Relaxed structures: P4/mmm CoPt(100) on C2/m Al2O3(100)

5 cells of CoPt(100) on 3 of Al2O3(100), with [02-1] along [011]; the film is strained by +2.4% and −3.8% in the plane and +0.8% along its normal. The learned potential PET-MAD placed the film on the substrate, for up to three pairs of terminations. DFT then relaxed up to 6 Å on each side of the interface, with the rest of the substrate held and the rest of the film rigid, and the same atoms of each slab alone.

The strained slab of P4/mmm CoPt(100) alone (25 Co and 25 Pt atoms), relaxed in r2SCAN+rVV10:
50
Lattice="2.9028 5.6097 0 -5.8057 5.6097 0 0 0 25.6" pbc="T T F"
Co -0.893 3.096 7.055
Co 1.43 4.218 7.055
Co -4.957 5.34 7.055
Co -2.634 6.462 7.055
Co -0.312 7.584 7.055
Pt -2.931 4.219 8.084
Pt -0.608 5.341 8.084
Pt 1.714 6.463 8.084
Pt -4.672 7.585 8.084
Pt -2.35 8.707 8.084
Co -0.884 3.099 9.527
Co 1.439 4.221 9.527
Co -4.948 5.343 9.527
Co -2.625 6.465 9.527
Co -0.303 7.586 9.527
Pt -2.914 4.22 10.816
Pt -0.592 5.342 10.816
Pt 1.731 6.464 10.816
Pt -4.656 7.586 10.816
Pt -2.333 8.708 10.816
Co -0.886 3.098 12.127
Co 1.436 4.22 12.127
Co -4.95 5.342 12.127
Co -2.628 6.464 12.127
Co -0.306 7.586 12.127
Pt -2.919 4.22 13.473
Pt -0.596 5.342 13.473
Pt 1.726 6.464 13.473
Pt -4.66 7.586 13.473
Pt -2.338 8.708 13.473
Co -0.886 3.098 14.819
Co 1.436 4.22 14.819
Co -4.95 5.342 14.819
Co -2.628 6.464 14.819
Co -0.306 7.586 14.819
Pt -2.919 4.22 16.165
Pt -0.596 5.342 16.165
Pt 1.726 6.464 16.165
Pt -4.66 7.586 16.165
Pt -2.338 8.708 16.165
Co -0.886 3.098 17.511
Co 1.436 4.22 17.511
Co -4.95 5.342 17.511
Co -2.628 6.464 17.511
Co -0.306 7.586 17.511
Pt -2.919 4.22 18.857
Pt -0.596 5.342 18.857
Pt 1.726 6.464 18.857
Pt -4.66 7.586 18.857
Pt -2.338 8.708 18.857

The interface (48 Al, 25 Co, 72 O and 25 Pt atoms), relaxed in r2SCAN+rVV10:
170
Lattice="2.9028 5.6097 0 -5.8057 5.6097 0 0 0 50.4" pbc="T T F"
O -4.355 4.311 7.535
O -1.452 4.311 7.535
O 1.451 4.311 7.535
O -4.354 6.749 7.51
O -1.451 6.749 7.51
O 1.452 6.749 7.51
Al -2.903 5.534 7.769
Al 0 5.534 7.769
Al -2.902 11.144 7.769
Al -1.451 2.719 8.349
Al -4.354 8.329 8.349
Al -1.451 8.329 8.349
O 0.001 2.703 9.364
O -2.902 8.312 9.364
O 0.001 8.312 9.364
O -2.902 5.559 9.588
O 0.001 5.559 9.588
O -2.902 11.168 9.588
Al -4.354 5.522 10.554
Al -1.451 5.522 10.554
Al 1.452 5.522 10.554
Al 0.001 2.798 11.246
Al -2.902 8.408 11.246
Al 0.001 8.408 11.246
O -1.451 3.965 11.338
O 1.452 3.965 11.338
O -1.451 9.575 11.338
O -1.451 1.454 11.444
O -4.353 7.064 11.444
O -1.451 7.064 11.444
O 0 2.636 13.192
O -2.903 8.245 13.192
O 0 8.245 13.192
O 0 0.106 13.32
O -2.903 5.716 13.32
O 0 5.715 13.32
Al -4.354 6.894 13.362
Al -1.451 6.894 13.362
Al 1.451 6.894 13.362
Al -2.903 4.162 14.13
Al 0 4.162 14.13
Al -2.903 9.772 14.13
O -1.451 4.113 15.111
O 1.451 4.113 15.111
O -1.451 9.723 15.111
O -1.451 1.406 15.22
O -4.354 7.016 15.22
O -1.451 7.016 15.22
Al 0 1.357 16.202
Al -2.903 6.966 16.202
Al 0 6.966 16.202
Al -4.354 4.235 16.97
Al -1.451 4.235 16.97
Al 1.451 4.235 16.97
O -2.903 5.413 17.012
O 0 5.413 17.012
O -2.903 11.023 17.012
O -2.903 2.883 17.14
O 0 2.883 17.14
O -2.903 8.493 17.14
O -1.451 4.061 18.893
O 1.451 4.061 18.893
O -1.451 9.671 18.893
O -1.451 1.531 19.021
O -4.354 7.141 19.021
O -1.451 7.141 19.021
Al 0 2.709 19.063
Al -2.903 8.319 19.063
Al 0 8.319 19.063
Al -4.354 5.587 19.831
Al -1.451 5.587 19.831
Al 1.451 5.587 19.831
O -2.903 5.538 20.813
O 0 5.538 20.813
O -2.903 11.148 20.813
O -2.903 2.831 20.922
O 0 2.831 20.922
O -2.903 8.441 20.922
Al -1.451 2.782 21.904
Al -4.354 8.392 21.904
Al -1.451 8.392 21.904
Al 0 0.05 22.672
Al -2.903 5.66 22.672
Al 0 5.66 22.672
O -4.354 6.838 22.714
O -1.451 6.838 22.714
O 1.451 6.838 22.714
O -4.354 4.308 22.842
O -1.451 4.308 22.842
O 1.451 4.308 22.842
O -2.904 5.483 24.593
O -0.001 5.486 24.598
O -2.903 11.094 24.596
O -2.903 2.964 24.713
O 0 2.964 24.713
O -2.903 8.576 24.703
Al -1.452 4.135 24.773
Al 1.451 4.137 24.774
Al -1.452 9.746 24.773
Al -0.003 1.408 25.511
Al -2.903 7.022 25.494
Al 0 7.022 25.517
O -4.348 6.986 26.472
O -1.462 6.985 26.478
O 1.452 6.983 26.484
O -4.357 4.238 26.644
O -1.453 4.245 26.644
O 1.452 4.231 26.646
Al -2.906 4.208 27.638
Al -0.001 4.219 27.633
Al -2.903 9.833 27.647
Al -4.367 7.001 28.305
Al -1.444 7.033 28.319
Al 1.447 7.01 28.342
O -0.012 2.641 28.441
O -0.023 8.244 28.423
O 0.026 0.177 28.467
O -2.881 5.782 28.498
O 0.009 5.779 28.473
O -2.934 8.243 28.467
Pt -0.403 2.099 30.827
Pt -2.237 5.489 30.831
Pt 0.155 6.498 30.828
Pt -3.83 8.713 30.85
Pt -1.594 9.919 30.881
Co -2.463 3.168 32.126
Co -0.132 4.304 32.132
Co 2.197 5.429 32.146
Co -4.216 6.531 32.19
Co -1.852 7.678 32.181
Pt -0.423 2.039 33.457
Pt -2.15 5.397 33.45
Pt 0.148 6.565 33.457
Pt -3.929 8.814 33.466
Pt -1.583 9.903 33.5
Co -2.45 3.179 34.833
Co -0.138 4.301 34.831
Co 2.18 5.424 34.832
Co -4.191 6.548 34.827
Co -1.886 7.657 34.828
Pt -0.427 2.056 36.111
Pt -2.168 5.421 36.111
Pt 0.154 6.543 36.111
Pt -3.91 8.787 36.111
Pt -1.588 9.909 36.111
Co -2.459 3.178 37.457
Co -0.137 4.3 37.457
Co 2.186 5.421 37.457
Co -4.201 6.543 37.457
Co -1.878 7.665 37.457
Pt -0.427 2.056 38.803
Pt -2.168 5.421 38.803
Pt 0.154 6.543 38.803
Pt -3.91 8.787 38.803
Pt -1.588 9.909 38.803
Co -2.459 3.178 40.149
Co -0.137 4.3 40.149
Co 2.186 5.421 40.149
Co -4.201 6.543 40.149
Co -1.878 7.665 40.149
Pt -0.427 2.056 41.495
Pt -2.168 5.421 41.495
Pt 0.154 6.543 41.495
Pt -3.91 8.787 41.495
Pt -1.588 9.909 41.495
Co -2.459 3.178 42.841
Co -0.137 4.3 42.841
Co 2.186 5.421 42.841
Co -4.201 6.543 42.841
Co -1.878 7.665 42.841

The strained slab of P4/mmm CoPt(100) alone (25 Co and 25 Pt atoms), relaxed in r2SCAN+rVV10:
50
Lattice="2.9028 5.6097 0 -5.8057 5.6097 0 0 0 25.6" pbc="T T F"
Pt -0.428 2.056 6.851
Pt -2.169 5.422 6.851
Pt 0.153 6.544 6.851
Pt -3.911 8.788 6.851
Pt -1.589 9.91 6.851
Co -2.46 3.178 8.141
Co -0.138 4.3 8.141
Co 2.185 5.422 8.141
Co -4.202 6.544 8.141
Co -1.879 7.665 8.141
Pt -0.428 2.056 9.485
Pt -2.169 5.422 9.485
Pt 0.153 6.544 9.485
Pt -3.911 8.788 9.485
Pt -1.589 9.909 9.485
Co -2.459 3.178 10.833
Co -0.137 4.3 10.833
Co 2.186 5.422 10.833
Co -4.2 6.544 10.833
Co -1.878 7.666 10.833
Pt -0.428 2.056 12.127
Pt -2.169 5.422 12.127
Pt 0.153 6.544 12.127
Pt -3.911 8.788 12.127
Pt -1.589 9.91 12.127
Co -2.46 3.178 13.473
Co -0.137 4.3 13.473
Co 2.185 5.422 13.473
Co -4.201 6.544 13.473
Co -1.879 7.666 13.473
Pt -0.428 2.056 14.819
Pt -2.169 5.422 14.819
Pt 0.153 6.544 14.819
Pt -3.911 8.788 14.819
Pt -1.589 9.91 14.819
Co -2.46 3.178 16.165
Co -0.137 4.3 16.165
Co 2.185 5.422 16.165
Co -4.201 6.544 16.165
Co -1.879 7.666 16.165
Pt -0.428 2.056 17.511
Pt -2.169 5.422 17.511
Pt 0.153 6.544 17.511
Pt -3.911 8.788 17.511
Pt -1.589 9.91 17.511
Co -2.46 3.178 18.857
Co -0.137 4.3 18.857
Co 2.185 5.422 18.857
Co -4.201 6.544 18.857
Co -1.879 7.666 18.857
